Relaxed surfaces of RuMn4Al5 (P4/m)

Miller indices refer to the conventional cell with roughly a = 6.3 Å, c = 3.5 Å. A slab's termination, or an adsorbate's site, needn't be the most stable one. Unless it was free, the lattice is the bulk crystal's, which may come from another functional.

A (121) slab (60 Al, 48 Mn and 12 Ru atoms), relaxed in r2SCAN:
120
Lattice="9.4947 0 0 5.427 13.2877 0 0 0 25.4462" pbc="T T F"
Mn 3.193 0.977 7.136
Al 10.104 1.664 7.106
Al 4.956 2.998 7.122
Mn 2.379 3.652 7.129
Al 9.228 4.304 7.146
Al 4.188 5.591 7.113
Mn 11.093 6.295 7.143
Mn 5.907 7.62 7.136
Al 12.817 8.308 7.106
Al 7.67 9.642 7.122
Mn 5.093 10.296 7.129
Al 11.941 10.948 7.146
Al 6.902 12.235 7.113
Mn 13.806 12.939 7.143
Al 5.733 0.232 7.162
Mn 7.508 2.273 7.206
Al 8.447 6.876 7.162
Mn 10.221 8.916 7.206
Ru 6.688 4.932 7.511
Ru 9.402 11.576 7.511
Mn 0.472 0.191 9.402
Al 7.395 0.789 9.428
Mn 4.837 1.414 9.413
Al 2.256 2.16 9.378
Mn 9.15 2.802 9.405
Ru 4.028 4.145 9.405
Al 10.939 4.8 9.396
Mn 3.185 6.835 9.402
Al 10.108 7.433 9.428
Mn 7.55 8.058 9.413
Al 4.97 8.804 9.378
Mn 11.864 9.446 9.405
Ru 6.742 10.789 9.405
Al 13.653 11.444 9.396
Al 6.548 3.429 9.487
Mn 8.363 5.449 9.504
Al 5.737 6.124 9.462
Al 9.261 10.073 9.487
Mn 11.077 12.093 9.504
Al 8.45 12.768 9.462
Mn 2.175 0.666 11.608
Al 9.087 1.359 11.639
Mn 6.496 1.953 11.639
Al 3.947 2.668 11.573
Ru 1.417 3.348 11.559
Al 3.133 5.33 11.577
Mn 10.03 5.988 11.633
Al 7.451 6.623 11.644
Mn 4.889 7.31 11.608
Al 11.801 8.003 11.639
Mn 9.209 8.597 11.639
Al 6.661 9.311 11.573
Ru 4.13 9.992 11.559
Al 5.846 11.974 11.577
Mn 12.743 12.632 11.633
Al 10.164 13.266 11.644
Al 8.292 3.94 11.677
Mn 5.707 4.646 11.687
Al 11.006 10.584 11.677
Mn 8.421 11.29 11.687
Mn 3.782 1.165 13.759
Al 1.198 1.871 13.769
Mn 2.994 3.858 13.807
Al 9.897 4.452 13.807
Mn 7.314 5.145 13.838
Al 4.752 5.833 13.803
Mn 11.668 6.468 13.814
Mn 6.496 7.809 13.759
Al 3.911 8.515 13.769
Mn 5.707 10.502 13.807
Al 12.611 11.096 13.807
Mn 10.028 11.789 13.838
Al 7.466 12.477 13.803
Mn 14.381 13.112 13.814
Al 6.357 0.482 13.87
Ru 8.073 2.464 13.887
Al 5.543 3.144 13.873
Al 9.071 7.126 13.87
Ru 10.786 9.108 13.887
Al 8.256 9.788 13.873
Mn 1.127 0.363 15.942
Mn 3.84 7.007 15.942
Ru 5.462 1.667 16.042
Al 2.942 2.383 15.959
Mn 9.834 3.01 16.042
Mn 4.653 4.397 16.033
Al 2.095 5.023 16.018
Mn 9.018 5.62 16.044
Al 6.467 6.331 15.984
Ru 8.175 8.31 16.042
Al 5.655 9.027 15.959
Mn 12.548 9.654 16.042
Mn 7.366 11.041 16.033
Al 4.808 11.666 16.018
Mn 11.731 12.264 16.044
Al 9.18 12.975 15.984
Al 8.045 1.012 16.05
Al 7.233 3.651 16.068
Al 10.758 7.656 16.05
Al 9.947 10.295 16.068
Ru 2.801 0.88 17.935
Ru 5.515 7.524 17.935
Mn 1.982 3.539 18.24
Mn 4.695 10.183 18.24
Al 5.302 0.221 18.333
Al 9.757 1.507 18.3
Mn 7.11 2.16 18.317
Al 4.534 2.814 18.324
Al 8.88 4.148 18.34
Mn 6.297 4.835 18.311
Al 3.756 5.579 18.284
Mn 10.605 6.16 18.303
Al 8.015 6.865 18.333
Al 12.47 8.151 18.3
Mn 9.824 8.804 18.317
Al 7.247 9.457 18.324
Al 11.594 10.792 18.34
Mn 9.01 11.479 18.311
Al 6.47 12.223 18.284
Mn 13.319 12.804 18.303

A (310) slab (60 Al, 48 Mn and 12 Ru atoms), relaxed in r2SCAN:
120
Lattice="7.1783 0 0 0 19.6524 0 0 0 24.2834" pbc="T T F"
Mn 0 17.704 7.073
Mn 3.589 17.704 7.073
Al 1.795 0.051 7.156
Al 5.384 0.051 7.156
Mn 0 2.046 7.163
Mn 3.589 2.046 7.163
Al 1.795 4.07 7.173
Al 5.384 4.07 7.173
Al 1.795 7.723 7.201
Al 5.384 7.723 7.201
Mn 0 9.744 7.156
Mn 3.589 9.744 7.156
Al 1.795 11.745 7.22
Al 5.384 11.745 7.22
Mn 0 13.739 7.151
Mn 3.589 13.739 7.151
Al 1.795 15.704 7.176
Al 5.384 15.704 7.176
Ru 0 5.887 7.451
Ru 3.589 5.887 7.451
Mn 0 0.036 9.123
Mn 3.589 0.036 9.123
Al 1.795 13.727 9.138
Al 5.384 13.727 9.138
Mn 0 15.727 9.117
Mn 3.589 15.727 9.117
Al 1.795 17.712 9.148
Al 5.384 17.712 9.148
Al 1.795 1.972 9.164
Al 5.384 1.972 9.164
Mn 0 3.894 9.239
Mn 3.589 3.894 9.239
Mn 0 7.888 9.246
Mn 3.589 7.888 9.246
Al 1.795 9.816 9.175
Al 5.384 9.816 9.175
Ru 0 11.744 9.187
Ru 3.589 11.744 9.187
Al 1.795 5.887 9.258
Al 5.384 5.887 9.258
Mn 0 1.934 11.15
Mn 3.589 1.934 11.15
Al 1.795 11.784 11.12
Al 5.384 11.784 11.12
Mn 0 13.769 11.142
Mn 3.589 13.769 11.142
Al 1.795 15.752 11.098
Al 5.384 15.752 11.098
Al 1.795 19.636 11.122
Al 5.384 19.636 11.122
Al 1.795 3.911 11.211
Al 5.384 3.911 11.211
Mn 0 5.911 11.199
Mn 3.589 5.911 11.199
Al 1.795 7.864 11.199
Al 5.384 7.864 11.199
Mn 0 9.807 11.194
Mn 3.589 9.807 11.194
Ru 0 17.699 11.152
Ru 3.589 17.699 11.152
Mn 0 0.031 13.134
Mn 3.589 0.031 13.134
Ru 0 3.918 13.132
Ru 3.589 3.918 13.132
Mn 0 7.848 13.141
Mn 3.589 7.848 13.141
Mn 0 11.811 13.089
Mn 3.589 11.811 13.089
Al 1.795 13.753 13.084
Al 5.384 13.753 13.084
Mn 0 15.707 13.084
Mn 3.589 15.707 13.084
Al 1.795 17.706 13.073
Al 5.384 17.706 13.073
Al 1.795 1.982 13.161
Al 5.384 1.982 13.161
Al 1.795 5.865 13.185
Al 5.384 5.865 13.185
Al 1.795 9.834 13.163
Al 5.384 9.834 13.163
Mn 0 13.73 15.037
Mn 3.589 13.73 15.037
Al 1.795 15.731 15.025
Al 5.384 15.731 15.025
Mn 0 17.724 15.044
Mn 3.589 17.724 15.044
Al 1.795 3.906 15.135
Al 5.384 3.906 15.135
Al 1.795 7.89 15.145
Al 5.384 7.89 15.145
Ru 0 9.874 15.097
Ru 3.589 9.874 15.097
Al 1.795 11.801 15.108
Al 5.384 11.801 15.108
Al 1.795 19.646 15.119
Al 5.384 19.646 15.119
Mn 0 1.93 15.161
Mn 3.589 1.93 15.161
Mn 0 5.891 15.167
Mn 3.589 5.891 15.167
Ru 0 15.731 16.832
Ru 3.589 15.731 16.832
Al 1.795 1.914 17.127
Al 5.384 1.914 17.127
Al 1.795 5.914 17.108
Al 5.384 5.914 17.108
Mn 0 7.879 17.133
Mn 3.589 7.879 17.133
Al 1.795 9.872 17.063
Al 5.384 9.872 17.063
Mn 0 11.874 17.127
Mn 3.589 11.874 17.127
Al 1.795 13.895 17.083
Al 5.384 13.895 17.083
Al 1.795 17.547 17.111
Al 5.384 17.547 17.111
Mn 0 19.572 17.121
Mn 3.589 19.572 17.121
Mn 0 3.914 17.211
Mn 3.589 3.914 17.211

A (100) slab (20 Al, 16 Mn and 4 Ru atoms), relaxed in r2SCAN with the first 16 atoms held:
40
Lattice="7.1783 0 0 0 6.2146 0 0 0 26.19" pbc="T T F"
Al 1.795 0.613 10.906
Al 5.384 0.613 10.906
Mn 0 4.959 11.565
Mn 3.589 4.959 11.565
Al 1.795 3.107 12.165
Al 5.384 3.107 12.165
Mn 0 1.255 12.765
Mn 3.589 1.255 12.765
Al 1.795 5.601 13.425
Al 5.384 5.601 13.425
Mn 0 3.708 14.017
Mn 3.589 3.708 14.017
Al 1.795 1.848 14.659
Al 5.384 1.848 14.659
Ru 0 0 15.272
Ru 3.589 0 15.272
Al 1.795 5.581 7.368
Al 5.384 5.581 7.368
Mn 0 3.692 7.709
Mn 3.589 3.692 7.709
Al 1.795 1.84 8.426
Al 5.384 1.84 8.426
Ru 0 6.191 9.061
Ru 3.589 6.191 9.061
Al 1.795 4.324 9.687
Al 5.384 4.324 9.687
Mn 0 2.487 10.298
Mn 3.589 2.487 10.298
Al 1.795 4.38 15.91
Al 5.384 4.38 15.91
Mn 0 2.522 16.544
Mn 3.589 2.522 16.544
Al 1.795 0.606 17.162
Al 5.384 0.606 17.162
Mn 0 4.978 17.814
Mn 3.589 4.978 17.814
Al 1.795 3.125 18.412
Al 5.384 3.125 18.412
Mn 0 1.274 19.07
Mn 3.589 1.274 19.07

A (110) slab (30 Al, 24 Mn and 6 Ru atoms), relaxed in r2SCAN:
60
Lattice="7.1783 0 0 0 8.7888 0 0 0 26.6895" pbc="T T F"
Mn 0 5.292 7.14
Mn 3.589 5.292 7.14
Al 1.795 0.825 7.381
Al 5.384 0.825 7.381
Mn 0 2.64 8.046
Mn 3.589 2.64 8.046
Al 1.795 7.051 8.058
Al 5.384 7.051 8.058
Al 1.795 4.373 8.884
Al 5.384 4.373 8.884
Ru 0 0 8.981
Ru 3.589 0 8.981
Mn 0 6.129 9.831
Mn 3.589 6.129 9.831
Al 1.795 1.77 9.863
Al 5.384 1.77 9.863
Mn 0 3.518 10.668
Mn 3.589 3.518 10.668
Al 1.795 7.905 10.69
Al 5.384 7.905 10.69
Mn 0 0.883 11.62
Mn 3.589 0.883 11.62
Al 1.795 5.256 11.591
Al 5.384 5.256 11.591
Al 1.795 2.662 12.484
Al 5.384 2.662 12.484
Mn 0 7.05 12.453
Mn 3.589 7.05 12.453
Al 1.795 0 13.345
Al 5.384 0 13.345
Ru 0 4.394 13.345
Ru 3.589 4.394 13.345
Mn 0 1.739 14.237
Mn 3.589 1.739 14.237
Al 1.795 6.127 14.206
Al 5.384 6.127 14.206
Al 1.795 3.533 15.099
Al 5.384 3.533 15.099
Mn 0 7.905 15.069
Mn 3.589 7.905 15.069
Al 1.795 0.884 16
Al 5.384 0.884 16
Mn 0 5.271 16.021
Mn 3.589 5.271 16.021
Al 1.795 7.019 16.827
Al 5.384 7.019 16.827
Mn 0 2.66 16.859
Mn 3.589 2.66 16.859
Ru 0 0 17.709
Ru 3.589 0 17.709
Al 1.795 4.416 17.806
Al 5.384 4.416 17.806
Al 1.795 1.738 18.632
Al 5.384 1.738 18.632
Mn 0 6.149 18.643
Mn 3.589 6.149 18.643
Al 1.795 7.964 19.309
Al 5.384 7.964 19.309
Mn 0 3.497 19.55
Mn 3.589 3.497 19.55

A (210) slab (40 Al, 32 Mn and 8 Ru atoms), relaxed in r2SCAN with the first 32 atoms held:
80
Lattice="7.1783 0 0 0 13.8964 0 0 0 25.22" pbc="T T F"
Al 1.795 6.948 10.527
Al 5.384 6.948 10.527
Mn 0 8.873 10.818
Mn 3.589 8.873 10.818
Al 1.795 10.839 11.064
Al 5.384 10.839 11.064
Mn 0 12.798 11.381
Mn 3.589 12.798 11.381
Al 1.795 0.852 11.639
Al 5.384 0.852 11.639
Ru 0 2.779 11.916
Ru 3.589 2.779 11.916
Al 1.795 4.706 12.194
Al 5.384 4.706 12.194
Mn 0 6.657 12.451
Mn 3.589 6.657 12.451
Al 1.795 8.616 12.769
Al 5.384 8.616 12.769
Mn 0 10.582 13.015
Mn 3.589 10.582 13.015
Al 1.795 12.507 13.306
Al 5.384 12.507 13.306
Mn 0 0.535 13.597
Mn 3.589 0.535 13.597
Al 1.795 2.502 13.843
Al 5.384 2.502 13.843
Mn 0 4.46 14.16
Mn 3.589 4.46 14.16
Al 1.795 6.411 14.418
Al 5.384 6.411 14.418
Ru 0 8.338 14.696
Ru 3.589 8.338 14.696
Al 1.795 11.436 7.376
Al 5.384 11.436 7.376
Mn 0 13.371 7.402
Mn 3.589 13.371 7.402
Al 1.795 1.396 7.716
Al 5.384 1.396 7.716
Mn 0 3.369 7.92
Mn 3.589 3.369 7.92
Al 1.795 5.299 8.282
Al 5.384 5.299 8.282
Mn 0 7.232 8.543
Mn 3.589 7.232 8.543
Al 1.795 9.188 8.86
Al 5.384 9.188 8.86
Ru 0 11.119 9.14
Ru 3.589 11.119 9.14
Al 1.795 13.095 9.433
Al 5.384 13.095 9.433
Mn 0 1.133 9.648
Mn 3.589 1.133 9.648
Al 1.795 3.073 9.968
Al 5.384 3.073 9.968
Mn 0 5.02 10.223
Mn 3.589 5.02 10.223
Al 1.795 10.257 14.995
Al 5.384 10.257 14.995
Mn 0 12.178 15.225
Mn 3.589 12.178 15.225
Al 1.795 0.273 15.506
Al 5.384 0.273 15.506
Mn 0 2.248 15.789
Mn 3.589 2.248 15.789
Al 1.795 4.187 16.126
Al 5.384 4.187 16.126
Mn 0 6.091 16.401
Mn 3.589 6.091 16.401
Al 1.795 8.076 16.624
Al 5.384 8.076 16.624
Mn 0 10.03 17.011
Mn 3.589 10.03 17.011
Ru 0 0.007 17.271
Ru 3.589 0.007 17.271
Al 1.795 12.031 17.262
Al 5.384 12.031 17.262
Al 1.795 1.749 17.845
Al 5.384 1.749 17.845
Mn 0 3.748 18.088
Mn 3.589 3.748 18.088
